Relaxed structures from a DFT study of interstitial Ta at the Lomer edge dislocation in Si (Fd-3m)

They can include metastable forms and reference structures, such as a clean host or a free molecule. Learned potentials proposed many of the starting structures, and made any amorphous part.

The defect in the dipole's cell (Si560Ta, net moment 1 μB), relaxed in r2SCAN:
561
Lattice="19.118 -19.3038 -1.9265 19.1181 19.3038 1.9234 0 0 15.3992" pbc="T T T"
Si 17.431 -15.821 0.012
Si 21.29 -15.8 0.025
Si 15.895 -11.685 -0.002
Si 19.633 -11.735 0
Si 23.475 -11.724 0
Si 12.13 -11.564 -0.002
Si 25.448 -10.369 -0.001
Si 10.197 -10.298 -0.001
Si 14.051 -10.298 -0.002
Si 17.783 -10.321 -0.001
Si 21.552 -10.342 -0.001
Si 8.27 -6.474 0
Si 12.111 -6.475 -0.001
Si 15.82 -6.314 -0.001
Si 19.517 -6.197 -0.002
Si 23.372 -6.174 -0.002
Si 27.296 -6.069 -0.002
Si 31.155 -6.117 -0.003
Si 10.191 -5.24 -0.001
Si 6.488 -5.022 -0.001
Si 13.894 -5.026 -0.001
Si 33.187 -4.885 -0.003
Si 17.568 -4.816 -0.002
Si 21.377 -4.808 -0.002
Si 25.253 -4.747 -0.002
Si 29.232 -4.616 -0.002
Ta 33.685 -1.95 -0.003
Si 11.397 -1.251 -0.001
Si 9.02 -1.247 -0.001
Si 5.46 -0.759 0
Si 14.976 -0.765 -0.002
Si 1.634 -0.694 0
Si 18.844 -0.708 -0.001
Si 22.712 -0.665 -0.002
Si 31.556 -0.711 -0.003
Si 26.652 -0.545 -0.002
Si 36.323 -0.411 -0.003
Si 19.303 -17.148 0.053
Si 35.746 -1.798 1.767
Si 18.884 -18.554 1.927
Si 17.599 -14.472 1.933
Si 21.433 -14.455 1.947
Si 19.547 -13.094 1.931
Si 23.422 -13.111 1.935
Si 15.833 -12.995 1.925
Si 10.194 -9.017 1.924
Si 14.047 -9.014 1.924
Si 17.778 -8.986 1.924
Si 21.543 -8.955 1.925
Si 29.284 -8.954 1.934
Si 25.434 -8.942 1.927
Si 12.124 -7.75 1.924
Si 8.262 -7.75 1.924
Si 15.889 -7.625 1.924
Si 19.619 -7.563 1.924
Si 23.457 -7.571 1.925
Si 27.353 -7.501 1.931
Si 10.199 -3.995 1.924
Si 6.593 -3.722 1.925
Si 13.807 -3.726 1.925
Si 17.381 -3.46 1.923
Si 33.188 -3.498 1.925
Si 21.197 -3.438 1.923
Si 25.121 -3.35 1.924
Si 29.179 -3.187 1.942
Si 8.514 -2.478 1.923
Si 11.888 -2.482 1.926
Si 5.007 -2.09 1.922
Si 15.398 -2.098 1.923
Si 19.187 -2.052 1.924
Si 23.032 -2.02 1.924
Si 27.002 -1.903 1.926
Si 7.959 1.9 1.927
Si 12.453 1.895 1.924
Si 3.971 2.036 1.93
Si 16.451 2.023 1.924
Si 20.307 2.058 1.924
Si 24.104 2.102 1.924
Si 34.593 2.084 1.908
Si 27.623 2.487 1.928
Si 31.033 2.464 1.941
Si 10.204 3.112 1.926
Si 6.067 3.35 1.927
Si 14.346 3.343 1.924
Si 18.29 3.44 1.924
Si 22.116 3.464 1.924
Si 25.699 3.729 1.926
Si 32.969 3.693 1.911
Si 29.334 3.98 1.922
Si 8.254 7.477 1.925
Si 12.127 7.479 1.924
Si 16.035 7.573 1.924
Si 19.877 7.569 1.924
Si 23.61 7.628 1.923
Si 27.383 7.743 1.922
Si 10.185 8.915 1.924
Si 14.051 8.932 1.924
Si 17.951 8.962 1.924
Si 21.72 8.992 1.923
Si 25.458 9.008 1.922
Si 23.673 12.999 1.923
Si 16.083 13.144 1.924
Si 19.956 13.126 1.924
Si 18.091 14.521 1.924
Si 21.923 14.499 1.924
Si 31.332 -2.004 1.976
Si 17.393 -15.843 3.846
Si 15.892 -11.683 3.85
Si 12.13 -11.568 3.846
Si 10.198 -10.3 3.847
Si 14.049 -10.297 3.849
Si 8.272 -6.476 3.85
Si 12.112 -6.475 3.849
Si 15.821 -6.313 3.849
Si 19.521 -6.195 3.848
Si 23.381 -6.169 3.849
Si 10.192 -5.24 3.849
Si 6.491 -5.024 3.849
Si 13.895 -5.026 3.85
Si 17.571 -4.816 3.848
Si 21.383 -4.806 3.849
Si 9.008 -1.246 3.849
Si 11.388 -1.247 3.849
Si 5.421 -0.76 3.85
Si 14.975 -0.765 3.849
Si 1.552 -0.697 3.848
Si 18.844 -0.708 3.849
Si 22.713 -0.665 3.849
Si 31.934 -0.579 3.827
Si 35.941 -0.618 3.807
Si 7.556 0.547 3.85
Si 12.843 0.544 3.849
Si 3.617 0.677 3.849
Si 16.782 0.669 3.849
Si 20.652 0.713 3.849
Si 24.52 0.768 3.85
Si 34.094 0.76 3.823
Si 28.116 1.239 3.845
Si 14.22 4.741 3.85
Si 18.111 4.811 3.849
Si 21.927 4.821 3.849
Si 33.032 5.006 3.836
Si 29.321 5.232 3.845
Si 16.11 6.171 3.849
Si 19.974 6.201 3.849
Si 23.678 6.316 3.849
Si 27.398 6.467 3.846
Si 31.247 6.459 3.842
Si 21.717 10.329 3.848
Si 25.455 10.293 3.847
Si 14.045 10.366 3.849
Si 17.95 10.356 3.848
Si 16.024 11.736 3.845
Si 23.611 11.684 3.847
Si 19.872 11.754 3.846
Si 18.301 15.915 3.825
Si 22.136 15.859 3.846
Si 20.332 17.269 3.844
Si 19.219 -17.229 3.855
Si 21.233 -15.849 3.852
Si 19.631 -11.733 3.854
Si 23.477 -11.719 3.857
Si 25.45 -10.366 3.856
Si 17.781 -10.32 3.85
Si 21.552 -10.341 3.853
Si 27.317 -6.061 3.861
Si 31.239 -6.058 3.857
Si 33.312 -4.776 3.895
Si 25.268 -4.744 3.851
Si 29.264 -4.611 3.87
Si 26.649 -0.545 3.851
Si 30.499 1.228 3.852
Si 10.2 4.572 3.851
Si 6.181 4.745 3.853
Si 25.606 5.028 3.85
Si 8.238 6.034 3.853
Si 12.158 6.034 3.851
Si 12.092 11.784 3.865
Si 35.584 -1.992 5.741
Si 18.857 -18.579 5.773
Si 17.578 -14.49 5.773
Si 21.406 -14.483 5.773
Si 19.532 -13.108 5.773
Si 23.404 -13.129 5.772
Si 15.826 -12.996 5.774
Si 10.196 -9.02 5.774
Si 14.046 -9.012 5.774
Si 17.778 -8.984 5.774
Si 21.547 -8.95 5.774
Si 25.442 -8.935 5.778
Si 29.301 -8.937 5.778
Si 8.264 -7.752 5.774
Si 12.124 -7.75 5.774
Si 15.889 -7.624 5.774
Si 19.621 -7.561 5.773
Si 23.463 -7.567 5.775
Si 27.362 -7.495 5.782
Si 10.194 -3.994 5.774
Si 6.584 -3.722 5.774
Si 13.804 -3.724 5.774
Si 17.384 -3.46 5.773
Si 21.208 -3.435 5.773
Si 25.151 -3.342 5.773
Si 33.468 -3.32 5.775
Si 29.297 -3.118 5.773
Si 8.506 -2.479 5.773
Si 11.883 -2.48 5.775
Si 4.99 -2.095 5.773
Si 15.399 -2.098 5.773
Si 19.192 -2.052 5.774
Si 23.047 -2.019 5.773
Si 27.046 -1.896 5.774
Si 31.557 -1.898 5.772
Si 7.946 1.896 5.775
Si 12.45 1.894 5.774
Si 3.946 2.026 5.776
Si 16.45 2.023 5.774
Si 20.305 2.057 5.774
Si 24.1 2.102 5.774
Si 34.521 2.088 5.76
Si 27.622 2.475 5.771
Si 31.008 2.469 5.772
Si 10.197 3.109 5.775
Si 6.051 3.344 5.775
Si 14.344 3.343 5.774
Si 18.289 3.44 5.774
Si 22.114 3.465 5.774
Si 25.7 3.722 5.773
Si 32.93 3.716 5.769
Si 29.317 3.984 5.77
Si 8.252 7.475 5.781
Si 12.13 7.481 5.776
Si 16.036 7.573 5.774
Si 19.877 7.57 5.773
Si 23.609 7.629 5.774
Si 27.383 7.742 5.772
Si 10.184 8.911 5.784
Si 14.054 8.934 5.776
Si 17.952 8.964 5.773
Si 21.72 8.993 5.773
Si 25.458 9.008 5.772
Si 23.677 12.998 5.772
Si 16.115 13.142 5.765
Si 19.963 13.133 5.764
Si 18.1 14.533 5.751
Si 21.928 14.498 5.768
Si 19.219 -17.23 7.691
Si 21.233 -15.85 7.693
Si 17.393 -15.843 7.7
Si 15.892 -11.683 7.698
Si 19.631 -11.733 7.692
Si 23.476 -11.722 7.689
Si 12.13 -11.568 7.702
Si 25.449 -10.37 7.693
Si 10.198 -10.3 7.701
Si 14.049 -10.297 7.698
Si 17.781 -10.32 7.697
Si 21.552 -10.342 7.694
Si 8.273 -6.476 7.699
Si 12.112 -6.475 7.699
Si 15.822 -6.312 7.699
Si 19.524 -6.194 7.698
Si 23.389 -6.166 7.698
Si 27.34 -6.039 7.698
Si 31.269 -6.033 7.697
Si 10.193 -5.24 7.699
Si 6.491 -5.024 7.699
Si 13.895 -5.025 7.699
Si 17.573 -4.816 7.698
Si 21.388 -4.806 7.698
Si 25.28 -4.74 7.698
Si 33.337 -4.732 7.697
Si 29.301 -4.577 7.697
Si 9.004 -1.246 7.698
Si 11.385 -1.246 7.699
Si 5.413 -0.764 7.699
Si 14.975 -0.765 7.698
Si 1.542 -0.704 7.699
Si 18.845 -0.708 7.698
Si 22.716 -0.665 7.698
Si 35.909 -0.659 7.696
Si 26.658 -0.544 7.698
Si 31.961 -0.547 7.697
Si 7.549 0.545 7.699
Si 12.842 0.543 7.699
Si 3.607 0.671 7.699
Si 16.782 0.669 7.698
Si 20.653 0.713 7.698
Si 24.524 0.768 7.698
Si 34.099 0.768 7.697
Si 28.12 1.242 7.697
Si 30.503 1.241 7.698
Si 10.197 4.57 7.7
Si 6.172 4.74 7.7
Si 14.22 4.741 7.7
Si 18.111 4.812 7.699
Si 21.925 4.822 7.699
Si 25.606 5.024 7.698
Si 33.02 5.015 7.697
Si 29.315 5.229 7.697
Si 8.231 6.028 7.701
Si 12.158 6.033 7.7
Si 16.11 6.171 7.699
Si 19.973 6.203 7.699
Si 23.678 6.315 7.698
Si 27.395 6.467 7.698
Si 31.236 6.464 7.697
Si 21.716 10.333 7.695
Si 25.456 10.293 7.697
Si 14.055 10.372 7.699
Si 17.954 10.358 7.697
Si 16.033 11.743 7.698
Si 23.613 11.684 7.697
Si 12.117 11.809 7.708
Si 19.872 11.761 7.692
Si 18.291 15.879 7.693
Si 22.118 15.85 7.696
Si 20.311 17.261 7.694
Si 18.884 -18.554 9.619
Si 17.598 -14.473 9.613
Si 21.432 -14.456 9.598
Si 19.546 -13.095 9.614
Si 23.42 -13.113 9.61
Si 15.833 -12.995 9.622
Si 10.194 -9.017 9.624
Si 14.048 -9.014 9.623
Si 17.779 -8.986 9.622
Si 21.546 -8.955 9.62
Si 25.438 -8.941 9.616
Si 29.3 -8.938 9.616
Si 12.124 -7.75 9.624
Si 8.262 -7.75 9.624
Si 15.89 -7.626 9.623
Si 19.621 -7.563 9.622
Si 23.462 -7.571 9.619
Si 27.359 -7.499 9.612
Si 10.193 -3.994 9.624
Si 6.584 -3.722 9.624
Si 13.804 -3.724 9.623
Si 17.384 -3.46 9.623
Si 21.208 -3.436 9.622
Si 25.151 -3.342 9.621
Si 33.468 -3.32 9.62
Si 29.296 -3.118 9.621
Si 8.506 -2.478 9.624
Si 11.883 -2.48 9.623
Si 4.99 -2.095 9.625
Si 15.399 -2.099 9.623
Si 19.192 -2.052 9.623
Si 23.047 -2.019 9.622
Si 27.046 -1.896 9.621
Si 31.557 -1.898 9.622
Si 7.945 1.895 9.623
Si 12.45 1.894 9.623
Si 3.946 2.026 9.622
Si 16.45 2.023 9.623
Si 20.305 2.057 9.623
Si 24.1 2.102 9.622
Si 34.521 2.088 9.633
Si 27.622 2.475 9.624
Si 31.008 2.469 9.623
Si 10.198 3.108 9.623
Si 6.049 3.342 9.622
Si 14.345 3.342 9.624
Si 18.289 3.44 9.623
Si 22.114 3.465 9.623
Si 25.7 3.722 9.623
Si 32.93 3.716 9.625
Si 29.317 3.984 9.625
Si 8.255 7.478 9.622
Si 12.132 7.482 9.623
Si 16.038 7.575 9.624
Si 19.877 7.572 9.623
Si 23.607 7.632 9.622
Si 27.382 7.742 9.623
Si 10.189 8.916 9.623
Si 14.057 8.937 9.623
Si 17.953 8.967 9.624
Si 21.718 8.998 9.622
Si 25.458 9.009 9.623
Si 23.679 12.997 9.622
Si 16.111 13.147 9.624
Si 19.972 13.122 9.623
Si 18.109 14.514 9.623
Si 21.928 14.495 9.623
Si 35.584 -1.992 9.652
Si 19.303 -17.149 11.493
Si 17.431 -15.821 11.534
Si 21.289 -15.801 11.52
Si 15.895 -11.685 11.549
Si 19.632 -11.736 11.545
Si 23.474 -11.725 11.542
Si 12.13 -11.564 11.549
Si 25.448 -10.37 11.542
Si 10.197 -10.298 11.549
Si 14.051 -10.298 11.548
Si 17.783 -10.321 11.547
Si 21.552 -10.343 11.545
Si 8.272 -6.474 11.549
Si 12.112 -6.475 11.548
Si 15.822 -6.314 11.547
Si 19.521 -6.196 11.547
Si 23.381 -6.171 11.545
Si 27.316 -6.063 11.533
Si 31.239 -6.059 11.538
Si 10.192 -5.24 11.548
Si 6.49 -5.023 11.549
Si 13.896 -5.026 11.547
Si 17.571 -4.817 11.547
Si 21.383 -4.807 11.546
Si 33.311 -4.777 11.499
Si 25.268 -4.745 11.543
Si 29.263 -4.612 11.523
Si 9.008 -1.246 11.548
Si 11.388 -1.247 11.549
Si 5.421 -0.76 11.549
Si 14.975 -0.765 11.548
Si 18.844 -0.708 11.548
Si 22.713 -0.665 11.547
Si 26.649 -0.545 11.544
Si 7.556 0.547 11.548
Si 12.843 0.544 11.548
Si 3.617 0.677 11.55
Si 16.782 0.669 11.548
Si 20.652 0.713 11.547
Si 24.52 0.768 11.547
Si 28.116 1.239 11.549
Si 30.499 1.228 11.543
Si 10.2 4.571 11.546
Si 6.179 4.743 11.543
Si 14.221 4.741 11.548
Si 18.112 4.812 11.548
Si 21.927 4.822 11.548
Si 25.605 5.029 11.545
Si 29.321 5.232 11.549
Si 8.236 6.03 11.544
Si 12.159 6.034 11.547
Si 16.111 6.171 11.548
Si 19.974 6.202 11.548
Si 23.677 6.317 11.546
Si 27.397 6.467 11.549
Si 25.455 10.294 11.548
Si 14.054 10.372 11.548
Si 16.032 11.743 11.55
Si 23.612 11.685 11.549
Si 12.117 11.808 11.539
Si 22.118 15.85 11.55
Si 1.552 -0.697 11.55
Si 31.934 -0.579 11.567
Si 35.941 -0.618 11.585
Si 34.095 0.76 11.57
Si 33.031 5.006 11.558
Si 31.247 6.459 11.551
Si 21.716 10.333 11.55
Si 17.953 10.358 11.551
Si 19.872 11.761 11.555
Si 18.291 15.879 11.554
Si 20.311 17.261 11.551
Si 31.331 -2.004 13.418
Si 19.146 -18.372 13.473
Si 17.599 -14.481 13.472
Si 21.425 -14.466 13.472
Si 19.544 -13.098 13.472
Si 23.416 -13.118 13.471
Si 15.835 -12.999 13.473
Si 10.194 -9.016 13.474
Si 14.048 -9.013 13.473
Si 17.779 -8.987 13.472
Si 21.544 -8.956 13.471
Si 29.284 -8.955 13.461
Si 25.434 -8.943 13.469
Si 8.262 -7.749 13.474
Si 12.124 -7.75 13.473
Si 15.89 -7.625 13.473
Si 19.62 -7.563 13.472
Si 23.458 -7.572 13.47
Si 27.353 -7.501 13.464
Si 10.199 -3.995 13.473
Si 6.593 -3.722 13.474
Si 13.807 -3.726 13.472
Si 17.381 -3.461 13.472
Si 33.187 -3.499 13.469
Si 21.197 -3.438 13.472
Si 25.121 -3.351 13.471
Si 29.178 -3.189 13.452
Si 8.514 -2.478 13.474
Si 11.888 -2.482 13.472
Si 5.007 -2.09 13.477
Si 15.399 -2.098 13.473
Si 19.187 -2.052 13.473
Si 23.032 -2.021 13.472
Si 27.002 -1.904 13.469
Si 7.959 1.899 13.471
Si 12.454 1.895 13.473
Si 3.971 2.035 13.468
Si 16.451 2.023 13.473
Si 20.307 2.058 13.472
Si 24.104 2.102 13.472
Si 34.593 2.084 13.486
Si 27.623 2.488 13.466
Si 31.032 2.464 13.454
Si 10.204 3.111 13.471
Si 6.067 3.349 13.471
Si 14.347 3.343 13.473
Si 18.29 3.441 13.473
Si 22.116 3.464 13.473
Si 25.699 3.729 13.469
Si 32.969 3.692 13.483
Si 29.334 3.98 13.472
Si 8.252 7.474 13.467
Si 12.129 7.48 13.471
Si 16.036 7.573 13.473
Si 19.877 7.57 13.473
Si 23.609 7.629 13.472
Si 27.382 7.743 13.474
Si 10.183 8.91 13.464
Si 14.054 8.934 13.472
Si 17.952 8.964 13.474
Si 21.72 8.993 13.473
Si 25.458 9.009 13.474
Si 23.677 12.998 13.474
Si 16.115 13.142 13.483
Si 19.963 13.133 13.483
Si 18.1 14.533 13.495
Si 21.928 14.499 13.478
Si 35.747 -1.797 13.627
Si 12.845 0.545 15.398
Si 7.579 0.552 15.399
Si 3.668 0.682 15.399
Si 16.783 0.67 15.398
Si 20.652 0.714 15.397
Si 34.313 0.737 15.397
Si 24.522 0.767 15.398
Si 28.096 1.261 15.397
Si 30.475 1.294 15.397
Si 10.2 4.571 15.398
Si 6.181 4.744 15.398
Si 14.221 4.741 15.398
Si 18.112 4.811 15.398
Si 21.927 4.821 15.398
Si 25.607 5.026 15.397
Si 33.027 5.012 15.397
Si 29.323 5.229 15.397
Si 8.238 6.034 15.397
Si 12.158 6.034 15.398
Si 16.11 6.17 15.398
Si 19.975 6.201 15.398
Si 23.679 6.315 15.397
Si 27.399 6.465 15.397
Si 31.243 6.463 15.397
Si 21.717 10.329 15.398
Si 25.454 10.295 15.398
Si 14.044 10.365 15.398
Si 17.95 10.355 15.399
Si 16.024 11.735 15.403
Si 23.611 11.685 15.398
Si 12.091 11.783 15.382
Si 19.872 11.754 15.4
Si 18.301 15.915 15.422
Si 22.136 15.859 15.401
Si 20.332 17.269 15.401
